Relaxed structures from a DFT study of N on O's site in amorphous In-Ga-Zn oxide (In:Ga:Zn = 1:4:1)

They can include metastable forms and reference structures, such as a clean host or a free molecule. Learned potentials proposed many of the starting structures, and made any amorphous part.

A periodic cell (Ga48In12NO101Zn12, charge +1), relaxed in r2SCAN:
174
Lattice="12.8856 0 0 0 12.8856 0 0 0 12.8856" pbc="T T T"
Ga 5.516 3.095 0.044
In 11.919 8.31 0.02
In 1.758 3.366 0.115
O 9.705 4.468 0.127
O 12.235 3.085 0.215
Ga 2 7.864 0.243
O 7.312 3.51 0.297
O 4.521 12.195 0.328
Ga 6.317 0.118 0.447
Ga 9.004 2.65 0.577
O 4.039 4.105 0.559
O 8.37 0.835 0.741
O 5.811 8.369 0.654
Ga 1.758 10.793 0.916
Ga 11.41 11.686 0.942
O 2.861 9.297 1.034
O 5.438 1.613 1.114
O 3.561 6.717 1.074
O 12.342 0.382 1.176
O 12.749 10.366 1.154
Ga 10.217 6.104 1.256
O 0.61 7.538 1.418
O 8.171 9.039 1.43
Zn 6.416 10.043 1.622
Ga 7.376 7.309 1.69
O 6.891 11.829 1.745
In 3.702 0.626 1.846
O 1.563 4.595 1.842
O 10.823 7.97 1.811
O 9.891 11.279 1.837
O 2.064 1.978 1.936
Ga 4.404 8.17 1.887
Ga 11.663 3.294 2.05
O 10.058 2.431 2.121
O 11.577 5.126 2.127
O 2.032 12.181 2.053
Ga 8.569 12.506 2.137
Zn 3.488 5.168 2.236
O 8.717 6.068 2.398
Ga 0.732 0.678 2.51
Zn 0.387 5.969 2.742
O 5.908 6.872 2.776
Zn 9.691 9.446 2.751
In 12.649 9.034 2.907
O 5.005 9.567 2.878
O 12.817 2.403 3.244
Ga 1.625 3.372 3.296
O 4.141 1.198 3.805
O 3.464 3.944 3.771
O 8.495 0.235 3.854
Zn 9.812 1.712 3.939
O 6.172 3.961 3.879
O 2.963 6.83 3.913
O 8.707 8.308 4.009
O 11.216 10.06 3.961
Ga 9.217 6.593 4.087
O 1.428 9.814 4.07
O 0.172 7.396 4.165
O 0.773 0.114 4.346
Ga 4.923 2.759 4.458
O 1.097 4.744 4.502
Ga 6.083 6.57 4.556
O 9.269 3.375 4.842
Ga 1.996 8.153 4.779
In 4.916 9.986 4.846
Ga 1.761 11.498 4.827
O 3.579 11.607 4.78
Ga 7.554 3.861 4.984
Ga 2.987 5.308 5.035
O 11.019 0.819 5.106
O 10.648 6.029 5.055
Ga 4.779 0.103 5.226
O 7.776 5.845 5.168
O 6.145 11.607 5.325
Ga 7.885 12.169 5.306
O 6.119 1.43 5.4
Ga 12.736 1.482 5.451
O 6.187 8.282 5.509
O 8.909 10.655 5.616
Ga 12.08 7.194 5.723
Zn 8.045 8.946 5.695
Ga 10.77 10.34 5.695
O 4.808 5.852 5.752
O 3.538 8.796 5.84
O 11.905 3.276 5.87
Ga 10.444 4.327 5.926
O 1.474 2.45 5.989
O 4.292 3.287 6.263
Ga 0.593 4.185 6.324
O 1.118 7.993 6.511
O 11.215 8.654 6.483
O 7.083 3.674 6.781
O 2.299 5.077 6.78
O 1.579 11.321 6.779
O 3.773 0.619 6.852
O 12.577 5.875 6.919
O 8.327 0.175 6.952
Ga 2.969 2.287 7.044
In 10.431 0.432 7.051
Zn 6.828 1.762 7.117
Ga 5.443 4.52 7.107
Ga 8.258 6.025 7.108
O 8.676 7.801 7.143
O 11.267 11.407 7.094
In 5.019 7.633 7.166
O 12.559 0.896 7.394
O 9.629 4.879 7.513
In 2.354 9.445 7.491
Ga 1.665 6.569 7.63
O 6.509 6.127 7.699
O 4.097 10.758 7.888
Ga 2.982 12.232 7.866
Ga 10.244 8.262 8.017
Zn 0.057 11.874 8.101
O 3.236 7.439 8.199
O 0.077 3.851 8.311
O 10.346 2.086 8.476
Ga 12.203 2.251 8.61
Ga 7.904 12.421 8.711
Ga 12.056 5.473 8.767
O 6.829 1.072 8.921
O 2.825 2.405 8.948
O 5.127 4.384 8.921
O 6.979 10.871 8.886
O 5.875 8.663 8.977
O 9.528 9.626 9.024
O 11.07 7.04 9.078
O 1.769 12.64 9.162
O 0.863 6.294 9.28
Ga 5.2 10.723 9.351
Ga 7.797 9.087 9.548
O 2.134 9.507 9.527
O 12.488 10.908 9.826
O 9.336 12.457 9.827
In 9.488 3.299 9.863
In 6.484 5.918 9.851
O 8.23 7.273 9.91
Ga 4.011 3.422 9.961
N 5.343 7.71 10.064
Zn 3.445 8.213 10.098
O 4.459 12.528 10.084
Ga 1.751 1.299 10.154
O 12.769 1.61 10.272
O 11.096 4.62 10.292
Ga 5.769 0.909 10.407
In 10.529 10.824 10.432
O 8.114 4.644 10.519
Zn 9.898 6.576 10.567
Ga 1.014 10.208 10.742
Ga 1.689 5.753 10.763
O 3.14 4.628 11.013
O 4.54 10.107 10.984
O 5.153 2.495 11.126
O 7.533 9.583 11.355
O 6.898 0.1 11.589
Zn 8.878 0.28 11.645
O 2.817 7.033 11.607
Ga 3.777 11.65 11.649
O 9.784 2.088 11.681
Zn 5.772 8.695 11.695
O 2.251 1.753 11.823
O 5.905 5.467 11.905
O 0.748 8.743 11.864
O 0.628 4.978 11.987
O 10.319 9.311 11.963
O 1.96 11.321 11.983
In 11.795 1.266 12.098
Ga 11.653 4.676 12.108
O 10.84 12.235 12.11
Ga 7.875 5.066 12.34
O 11.013 6.477 12.323
Ga 4.145 5.706 12.368
Ga 8.655 8.758 12.523
O 8.22 6.86 12.875

A periodic cell (Ga48In12NO101Zn12, charge +1), relaxed in HSE06:
174
Lattice="12.8856 0 0 0 12.8856 0 0 0 12.8856" pbc="T T T"
Ga 5.513 3.083 0.036
In 11.915 8.299 0.026
In 1.749 3.359 0.12
O 9.694 4.466 0.128
O 12.228 3.082 0.204
Ga 1.996 7.868 0.249
O 7.305 3.507 0.284
O 4.516 12.195 0.338
Ga 6.31 0.113 0.457
O 4.048 4.108 0.533
Ga 8.997 2.654 0.586
O 5.816 8.373 0.653
O 8.37 0.84 0.756
Ga 1.757 10.793 0.919
O 2.856 9.295 1.042
Ga 11.417 11.69 0.952
O 5.424 1.607 1.104
O 3.573 6.714 1.07
O 12.351 0.384 1.172
O 12.755 10.373 1.175
Ga 10.225 6.092 1.252
O 0.61 7.543 1.423
O 8.176 9.034 1.426
Zn 6.424 10.037 1.643
Ga 7.384 7.31 1.689
O 6.902 11.824 1.738
O 1.576 4.589 1.829
O 10.831 7.965 1.806
In 3.702 0.624 1.853
O 2.073 1.974 1.935
Ga 4.409 8.173 1.871
O 9.903 11.296 1.855
Ga 11.665 3.288 2.04
O 2.035 12.19 2.043
O 10.06 2.435 2.118
O 11.587 5.117 2.112
Ga 8.569 12.509 2.144
Zn 3.509 5.144 2.215
O 8.729 6.078 2.391
Ga 0.737 0.681 2.51
Zn 0.391 5.968 2.747
Zn 9.699 9.44 2.749
O 5.924 6.875 2.778
In 12.656 9.036 2.913
O 5.009 9.546 2.889
O 12.829 2.407 3.224
Ga 1.63 3.376 3.283
O 4.157 1.185 3.801
O 3.466 3.941 3.769
O 8.491 0.23 3.862
Zn 9.794 1.723 3.941
O 6.183 3.906 3.854
O 2.956 6.843 3.936
O 8.691 8.308 4.003
O 11.22 10.038 3.972
Ga 9.212 6.601 4.08
O 1.421 9.819 4.083
O 0.172 7.409 4.174
O 0.769 0.119 4.348
Ga 4.928 2.743 4.465
O 1.102 4.74 4.487
Ga 6.082 6.612 4.561
O 9.262 3.397 4.824
Ga 1.993 8.162 4.796
In 4.9 9.991 4.842
Ga 1.751 11.501 4.841
O 3.567 11.605 4.792
Ga 7.549 3.876 4.97
Ga 2.989 5.309 5.023
O 10.646 6.045 5.038
O 11.014 0.846 5.114
Ga 4.769 0.096 5.236
O 7.764 5.854 5.153
O 6.136 11.597 5.318
Ga 7.875 12.166 5.314
O 6.101 1.411 5.429
Ga 12.733 1.493 5.458
O 6.175 8.296 5.521
O 8.907 10.658 5.61
O 4.82 5.854 5.742
Ga 12.073 7.201 5.721
Zn 8.044 8.948 5.693
Ga 10.763 10.337 5.698
O 11.904 3.293 5.849
Ga 10.442 4.342 5.901
O 3.542 8.81 5.854
O 1.461 2.456 6.005
O 4.288 3.29 6.26
Ga 0.588 4.194 6.309
O 1.129 8.004 6.524
O 11.212 8.655 6.493
O 3.744 0.621 6.847
O 7.076 3.674 6.759
O 2.292 5.088 6.76
O 1.574 11.313 6.791
O 12.584 5.884 6.91
O 8.335 0.16 6.964
In 10.427 0.441 7.041
Ga 2.966 2.295 7.042
Zn 6.84 1.766 7.128
Ga 5.447 4.523 7.096
Ga 8.252 6.033 7.09
O 8.679 7.803 7.138
O 11.259 11.423 7.078
In 5.02 7.63 7.168
O 12.536 0.905 7.399
O 9.622 4.894 7.472
In 2.362 9.446 7.502
Ga 1.669 6.572 7.625
O 6.51 6.129 7.692
O 4.079 10.771 7.914
Ga 2.964 12.236 7.865
Ga 10.24 8.254 8.022
Zn 0.044 11.875 8.105
O 3.244 7.437 8.192
O 0.048 3.85 8.295
O 10.327 2.081 8.501
Ga 12.182 2.254 8.616
Ga 7.908 12.41 8.723
Ga 12.062 5.473 8.757
O 6.828 1.053 8.927
O 2.83 2.421 8.945
O 5.149 4.38 8.91
O 6.976 10.864 8.894
O 5.874 8.65 8.98
O 9.535 9.611 9.042
O 11.067 7.024 9.07
O 1.765 12.666 9.16
O 0.873 6.274 9.272
Ga 5.199 10.732 9.358
O 2.119 9.486 9.527
Ga 7.798 9.081 9.552
In 6.488 5.925 9.843
O 12.485 10.905 9.838
In 9.498 3.283 9.909
O 8.229 7.269 9.903
O 9.323 12.426 9.856
Ga 4.024 3.433 9.952
N 5.358 7.717 10.044
Ga 1.743 1.324 10.145
Zn 3.45 8.204 10.097
O 4.471 12.519 10.109
O 12.76 1.62 10.277
O 11.096 4.616 10.296
Ga 5.773 0.905 10.414
In 10.534 10.812 10.445
O 8.129 4.649 10.517
Zn 9.893 6.541 10.549
Ga 1.013 10.198 10.746
Ga 1.697 5.751 10.762
O 3.168 4.66 10.983
O 4.541 10.1 10.981
O 5.155 2.495 11.116
O 7.545 9.57 11.354
O 6.896 0.113 11.607
O 2.805 7.036 11.615
Zn 8.877 0.269 11.665
O 9.787 2.079 11.697
Zn 5.782 8.696 11.69
Ga 3.785 11.636 11.66
O 2.243 1.786 11.807
O 5.913 5.486 11.89
O 0.735 8.752 11.884
O 0.64 4.954 11.971
O 10.325 9.307 11.972
O 1.969 11.304 11.985
In 11.794 1.26 12.1
Ga 11.666 4.675 12.105
O 10.855 12.233 12.119
Ga 7.867 5.067 12.336
O 11.021 6.466 12.33
Ga 4.153 5.709 12.357
Ga 8.661 8.749 12.525
O 8.217 6.859 12.873

A periodic cell (Ga48In12O102Zn12), relaxed in r2SCAN:
174
Lattice="12.8856 0 0 0 12.8856 0 0 0 12.8856" pbc="T T T"
In 11.871 8.294 0.011
In 1.835 3.396 0.103
O 12.249 3.057 0.241
O 9.776 4.425 0.16
O 7.423 3.381 0.329
Ga 1.957 7.875 0.261
O 4.587 12.161 0.255
Ga 6.359 0.149 0.413
O 3.972 4.128 0.445
Ga 9.082 2.575 0.6
O 8.444 0.766 0.741
O 5.827 8.393 0.682
Ga 1.771 10.802 0.882
O 5.438 1.66 0.987
O 3.614 6.733 0.99
O 2.852 9.296 1.04
Ga 11.432 11.69 0.966
O 12.379 0.381 1.188
O 12.78 10.402 1.222
Ga 10.275 6.069 1.285
O 0.588 7.535 1.439
O 8.194 9.018 1.385
Zn 6.424 10.05 1.625
Ga 7.366 7.303 1.658
O 6.886 11.842 1.741
In 3.752 0.655 1.758
O 1.571 4.612 1.839
O 10.837 7.946 1.825
O 2.105 1.995 1.926
Ga 4.398 8.169 1.883
O 9.919 11.258 1.863
O 2.098 12.205 1.994
O 10.113 2.39 2.147
Ga 11.711 3.269 2.065
Zn 3.536 5.144 2.113
O 11.603 5.099 2.189
Ga 8.579 12.465 2.156
O 8.73 6.071 2.368
Ga 0.799 0.674 2.493
Zn 9.699 9.418 2.727
Zn 0.414 5.969 2.771
O 5.914 6.853 2.764
In 12.676 9.037 2.916
O 5.007 9.56 2.887
O 12.875 2.394 3.269
Ga 1.672 3.39 3.282
O 4.197 1.197 3.749
O 3.505 3.981 3.729
O 6.204 3.934 3.831
O 8.504 0.214 3.867
O 2.986 6.876 3.901
Zn 9.805 1.707 3.951
O 8.684 8.319 3.99
O 11.213 10.008 3.982
Ga 9.197 6.605 4.066
O 1.438 9.814 4.109
O 0.195 7.409 4.198
O 0.807 0.108 4.324
Ga 4.94 2.767 4.429
O 1.135 4.766 4.49
Ga 6.078 6.61 4.548
O 9.279 3.383 4.834
Ga 2.011 8.155 4.815
Ga 1.774 11.501 4.849
O 3.59 11.618 4.776
In 4.911 9.991 4.852
Ga 7.565 3.879 4.957
Ga 3.02 5.34 5.001
O 10.636 6.046 5.016
O 11.05 0.813 5.07
Ga 4.794 0.114 5.2
O 7.764 5.857 5.157
O 6.153 11.613 5.321
Ga 7.896 12.162 5.331
O 6.121 1.445 5.411
Ga 12.76 1.513 5.385
O 6.202 8.301 5.48
O 8.916 10.648 5.649
Ga 12.067 7.183 5.723
Zn 8.055 8.939 5.7
Ga 10.776 10.318 5.709
O 11.922 3.285 5.831
O 4.828 5.879 5.755
O 1.496 2.476 5.945
Ga 10.468 4.35 5.904
O 3.558 8.789 5.878
O 4.3 3.312 6.239
Ga 0.605 4.211 6.305
O 11.236 8.643 6.519
O 1.171 7.956 6.568
O 3.776 0.636 6.826
O 7.088 3.717 6.754
O 2.318 5.105 6.759
O 1.588 11.329 6.783
O 8.36 0.213 6.94
O 12.504 5.833 6.883
In 10.469 0.434 7.013
Ga 2.977 2.304 7.014
Zn 6.847 1.801 7.113
Ga 5.444 4.551 7.1
Ga 8.239 5.99 7.112
O 8.688 7.764 7.125
O 11.282 11.406 7.084
In 5.104 7.708 7.21
O 12.595 0.902 7.35
O 9.633 4.869 7.487
In 2.37 9.458 7.513
Ga 1.786 6.578 7.689
O 6.509 6.13 7.764
O 4.088 10.775 7.836
Ga 3.009 12.254 7.867
Ga 10.237 8.226 8.029
Zn 0.072 11.887 8.087
O 0.11 3.843 8.28
O 3.349 7.416 8.309
O 10.373 2.082 8.432
Ga 12.232 2.246 8.574
Ga 12.05 5.454 8.734
Ga 7.966 12.511 8.729
O 5.943 8.802 8.783
O 6.901 1.169 8.937
O 2.821 2.404 8.918
O 5.176 4.358 8.92
O 7.039 11.001 8.946
O 9.502 9.578 9.033
O 11.002 6.974 9.102
O 0.838 6.287 9.24
Ga 5.27 10.591 9.224
O 1.791 12.635 9.161
Ga 7.721 9.075 9.457
O 2.101 9.464 9.528
O 12.483 10.928 9.799
O 9.424 12.489 9.816
In 9.53 3.218 9.885
Ga 4.013 3.416 9.934
In 6.463 5.88 9.923
O 8.106 7.257 9.924
O 4.513 12.45 10.044
Ga 1.76 1.3 10.139
O 12.775 1.587 10.233
Zn 3.459 8.194 10.172
O 11.135 4.554 10.274
Ga 5.785 0.865 10.376
In 10.529 10.796 10.416
O 8.28 4.702 10.53
Zn 9.768 6.406 10.503
Ga 1.634 5.728 10.743
Ga 1.006 10.233 10.727
O 3.168 4.705 10.9
O 5.004 7.102 10.887
O 4.513 9.972 10.874
O 5.102 2.425 11.072
O 7.488 9.53 11.307
O 6.962 0.125 11.563
O 2.563 7.066 11.606
Ga 3.84 11.571 11.586
Zn 8.943 0.244 11.655
O 9.854 2.051 11.694
Zn 5.771 8.709 11.7
O 2.193 1.733 11.826
O 0.614 4.883 11.943
O 0.677 8.879 11.939
O 2.014 11.318 11.948
O 5.985 5.016 11.97
O 10.283 9.304 11.952
In 11.883 1.241 12.099
Ga 11.646 4.633 12.104
O 10.897 12.209 12.117
Ga 4.237 5.851 12.168
O 11.004 6.445 12.334
Ga 7.941 4.962 12.391
Ga 8.621 8.7 12.463
Ga 5.555 3.208 12.808
O 8.135 6.812 12.829

A periodic cell (Ga48In12NO101Zn12, net moment 1 μB), relaxed in r2SCAN:
174
Lattice="12.8856 0 0 0 12.8856 0 0 0 12.8856" pbc="T T T"
In 1.739 3.349 0.147
O 9.758 4.414 0.143
In 11.88 8.292 0.057
O 12.204 3.091 0.3
O 7.427 3.345 0.299
Ga 1.943 7.846 0.265
O 4.575 12.196 0.298
O 3.898 4.07 0.372
Ga 6.351 0.179 0.454
Ga 9.095 2.559 0.595
O 5.799 8.445 0.598
O 8.428 0.755 0.791
Ga 1.79 10.79 0.889
O 5.421 1.681 1.041
O 3.615 6.703 0.982
O 2.876 9.275 0.992
Ga 11.446 11.702 0.992
O 12.367 0.398 1.247
O 12.796 10.413 1.237
Ga 10.357 6.028 1.336
O 8.195 9.008 1.312
O 0.616 7.538 1.487
Ga 7.38 7.291 1.586
Zn 6.441 10.05 1.587
O 1.55 4.61 1.836
Ga 4.39 8.181 1.827
O 6.865 11.845 1.782
In 3.784 0.635 1.879
O 10.878 7.997 1.904
O 9.905 11.278 1.863
O 2.129 1.986 1.97
O 2.116 12.196 1.999
Ga 11.692 3.269 2.12
Zn 3.538 5.086 2.058
O 10.082 2.413 2.167
Ga 8.56 12.467 2.21
O 8.756 6.114 2.334
O 11.574 5.079 2.373
Ga 0.817 0.663 2.51
O 5.925 6.874 2.69
Zn 9.711 9.455 2.707
Zn 0.412 5.985 2.803
O 5.017 9.559 2.849
In 12.688 9.063 2.949
O 0.006 2.413 3.305
Ga 1.682 3.401 3.303
O 3.516 4.003 3.709
O 6.221 3.834 3.763
O 8.447 0.254 3.905
O 4.224 1.177 3.864
O 3.015 6.969 3.937
Zn 9.742 1.758 3.956
Ga 9.19 6.686 4.028
O 8.674 8.399 3.976
O 1.514 9.822 4.048
O 11.233 10.086 3.996
O 0.221 7.446 4.243
O 0.815 0.133 4.319
Ga 4.953 2.757 4.485
O 1.149 4.816 4.472
Ga 6.048 6.71 4.488
In 4.865 10.045 4.792
O 9.277 3.443 4.851
Ga 7.57 3.968 4.883
Ga 2.021 8.208 4.871
Ga 1.724 11.503 4.887
O 3.551 11.659 4.854
O 11.053 0.845 4.974
Ga 3.025 5.39 4.962
O 10.595 6.12 5.013
O 7.727 5.935 5.086
Ga 12.758 1.567 5.324
Ga 4.757 0.123 5.389
O 6.196 8.364 5.426
O 6.113 11.616 5.41
Ga 7.834 12.208 5.37
O 6.097 1.456 5.611
O 4.829 5.909 5.673
Ga 12.043 7.203 5.705
Zn 8.053 8.993 5.7
Ga 10.772 10.385 5.713
O 8.895 10.708 5.665
O 11.904 3.338 5.842
O 1.498 2.537 5.896
Ga 10.461 4.431 5.919
O 3.596 8.884 5.983
O 4.239 3.341 6.225
Ga 0.607 4.271 6.281
O 11.242 8.684 6.486
O 1.244 8.01 6.638
O 7.079 3.87 6.686
O 2.328 5.176 6.737
O 1.292 11.202 6.665
O 12.456 5.843 6.846
O 8.359 0.286 6.948
In 10.483 0.478 6.901
O 3.755 0.666 6.997
Ga 2.92 2.318 7.021
Ga 5.383 4.605 7.028
Ga 8.133 6.019 7.061
O 11.192 11.443 7.14
Zn 6.998 1.981 7.197
In 5.132 7.821 7.179
O 8.65 7.8 7.151
O 12.578 0.97 7.266
O 9.57 4.975 7.469
In 2.332 9.673 7.532
O 6.399 6.192 7.742
Ga 1.915 6.657 7.71
Ga 10.286 8.217 7.976
O 4.035 10.903 7.995
Zn 0.076 11.941 8.023
O 10.286 2.097 8.319
O 0.139 3.866 8.267
O 3.511 7.372 8.394
Ga 12.126 2.32 8.476
O 6.294 9.147 8.488
Ga 3.361 12.541 8.468
Ga 12.118 5.471 8.711
O 5.208 4.199 8.832
Ga 8.076 12.745 8.753
O 2.732 2.392 8.957
O 9.512 9.528 9.028
O 6.388 12.16 9.01
O 11.028 6.961 9.061
O 7.408 1.646 9.161
O 0.896 6.311 9.206
Ga 5.423 10.622 9.155
O 1.681 12.642 9.157
Ga 7.87 8.738 9.401
O 2.142 9.416 9.564
O 8.064 6.977 9.779
O 12.508 10.861 9.757
In 9.26 2.855 9.918
Ga 4.038 3.325 9.911
In 6.356 5.695 9.901
Zn 9.629 5.915 9.942
O 9.375 12.376 9.919
Ga 1.561 1.324 10.115
O 12.589 1.569 10.101
O 4.172 0.035 10.176
O 11.02 4.486 10.208
Zn 3.399 8.138 10.209
Ga 5.941 0.828 10.292
In 10.583 10.743 10.423
O 8.173 4.512 10.503
Ga 1.645 5.623 10.687
Ga 1.015 10.214 10.735
O 3.226 4.684 10.802
O 4.672 10.236 10.817
N 5.012 7.106 10.854
O 5.17 2.399 11.05
O 7.517 9.378 11.144
O 6.969 0.105 11.618
O 2.497 6.992 11.602
Zn 5.71 8.778 11.626
Ga 3.82 11.713 11.602
O 9.885 1.965 11.747
Zn 8.999 0.146 11.79
O 0.589 4.681 11.759
O 1.617 1.594 11.918
Ga 11.589 4.593 12.037
O 5.974 5.006 12.027
O 0.682 8.876 11.964
O 10.294 9.272 11.954
O 2.028 11.297 11.951
In 12.056 1.243 12.118
O 10.972 12.194 12.124
Ga 4.209 5.819 12.155
Ga 7.968 4.933 12.365
Ga 8.636 8.634 12.402
O 11.21 6.365 12.557
Ga 5.555 3.184 12.797
O 8.101 6.795 12.759

A periodic cell (Ga48In12NO101Zn12, net moment 1 μB), relaxed in HSE06:
174
Lattice="12.8856 0 0 0 12.8856 0 0 0 12.8856" pbc="T T T"
In 1.74 3.354 0.144
O 9.755 4.416 0.139
In 11.882 8.28 0.058
O 12.199 3.089 0.284
O 7.427 3.349 0.297
Ga 1.943 7.854 0.266
O 4.568 12.203 0.293
O 3.901 4.07 0.358
Ga 6.344 0.175 0.454
Ga 9.091 2.562 0.597
O 5.806 8.455 0.599
O 8.428 0.76 0.797
Ga 1.793 10.798 0.892
O 5.413 1.678 1.023
O 3.628 6.705 0.978
O 2.874 9.278 0.995
Ga 11.454 11.708 0.999
O 12.38 0.401 1.241
Ga 10.364 6.016 1.335
O 8.2 8.998 1.314
O 12.808 10.424 1.251
O 0.623 7.547 1.489
Ga 7.386 7.287 1.586
Zn 6.45 10.042 1.615
O 1.558 4.607 1.826
Ga 4.396 8.191 1.807
O 6.875 11.842 1.766
In 3.783 0.648 1.873
O 10.896 8.001 1.899
O 9.915 11.291 1.871
O 2.134 1.989 1.967
Zn 3.545 5.077 2.049
O 2.125 12.209 1.991
Ga 11.697 3.265 2.106
O 10.087 2.416 2.161
Ga 8.559 12.469 2.207
O 8.77 6.121 2.33
O 11.583 5.071 2.363
Ga 0.823 0.668 2.51
O 5.942 6.875 2.694
Zn 9.726 9.449 2.704
Zn 0.415 5.987 2.804
In 12.696 9.066 2.95
O 5.02 9.539 2.866
O 0.013 2.415 3.291
Ga 1.681 3.408 3.291
O 3.511 4.001 3.711
O 6.22 3.808 3.765
O 8.448 0.241 3.906
O 4.237 1.168 3.854
Zn 9.731 1.761 3.95
Ga 9.182 6.683 4.026
O 3.001 6.969 3.963
O 8.681 8.394 3.975
O 11.242 10.076 3.998
O 1.505 9.824 4.065
O 0.213 7.456 4.249
O 0.811 0.137 4.319
Ga 4.95 2.747 4.492
O 1.15 4.807 4.467
Ga 6.04 6.721 4.491
In 4.855 10.047 4.793
O 9.259 3.442 4.851
Ga 7.557 3.974 4.886
Ga 2.012 8.21 4.885
Ga 1.719 11.508 4.894
O 3.546 11.658 4.863
O 11.048 0.868 4.984
Ga 3.019 5.385 4.962
O 10.586 6.114 5.007
O 7.718 5.937 5.082
Ga 12.753 1.576 5.329
Ga 4.752 0.119 5.388
O 6.187 8.365 5.434
O 6.11 11.612 5.395
Ga 7.832 12.201 5.372
O 6.082 1.446 5.622
O 4.83 5.903 5.667
Ga 12.026 7.195 5.697
Zn 8.05 8.989 5.693
Ga 10.767 10.377 5.708
O 8.894 10.705 5.659
O 11.898 3.351 5.83
O 1.484 2.537 5.918
Ga 10.447 4.426 5.909
O 3.608 8.895 5.997
O 4.233 3.338 6.227
Ga 0.6 4.276 6.278
O 11.236 8.678 6.483
O 7.063 3.864 6.681
O 2.319 5.185 6.73
O 1.267 8.019 6.651
O 1.296 11.206 6.672
O 12.462 5.852 6.841
In 10.482 0.479 6.898
O 8.365 0.27 6.955
O 3.744 0.667 7
Ga 2.916 2.318 7.025
Ga 5.378 4.607 7.02
Ga 8.127 6.034 7.053
O 8.655 7.805 7.149
O 11.189 11.451 7.118
Zn 7.003 1.978 7.196
In 5.134 7.825 7.187
O 12.557 0.976 7.274
O 9.553 4.979 7.448
In 2.337 9.684 7.527
O 6.395 6.194 7.732
Ga 1.933 6.663 7.714
Ga 10.289 8.214 7.976
O 4.029 10.911 8.012
Zn 0.07 11.942 8.023
O 10.276 2.081 8.339
O 0.116 3.864 8.257
O 3.526 7.371 8.405
Ga 12.112 2.32 8.487
O 6.294 9.145 8.499
Ga 3.357 12.548 8.476
Ga 12.135 5.477 8.703
O 5.203 4.213 8.827
Ga 8.077 12.746 8.762
O 2.737 2.401 8.962
O 11.031 6.95 9.045
O 9.52 9.508 9.045
O 6.396 12.154 9.023
O 7.41 1.637 9.165
O 0.914 6.297 9.205
Ga 5.423 10.624 9.155
O 1.681 12.665 9.16
Ga 7.872 8.725 9.403
O 2.116 9.431 9.548
O 8.061 6.959 9.756
O 12.494 10.873 9.777
In 9.258 2.844 9.932
Ga 4.041 3.338 9.909
In 6.365 5.681 9.889
Zn 9.628 5.896 9.906
O 9.36 12.347 9.933
Ga 1.558 1.341 10.116
O 12.589 1.585 10.114
O 4.181 0.024 10.179
O 11.024 4.484 10.209
Zn 3.38 8.164 10.211
Ga 5.942 0.824 10.297
In 10.577 10.734 10.436
O 8.177 4.501 10.499
Ga 1.651 5.634 10.698
Ga 1.004 10.214 10.738
O 3.23 4.696 10.798
O 4.661 10.225 10.809
N 5.037 7.085 10.855
O 5.171 2.401 11.036
O 7.53 9.358 11.145
O 6.965 0.11 11.624
O 2.506 7.004 11.605
Zn 5.718 8.788 11.625
Ga 3.82 11.707 11.602
O 9.879 1.963 11.748
Zn 8.998 0.144 11.799
O 0.598 4.688 11.766
O 1.621 1.616 11.912
Ga 11.594 4.596 12.029
O 5.978 4.998 12.014
O 0.672 8.877 11.969
O 10.299 9.266 11.962
O 2.033 11.285 11.951
In 12.052 1.242 12.119
O 10.978 12.199 12.134
Ga 4.212 5.809 12.152
Ga 7.97 4.931 12.359
Ga 8.641 8.628 12.41
O 11.218 6.359 12.567
Ga 5.559 3.182 12.784
O 8.097 6.79 12.759
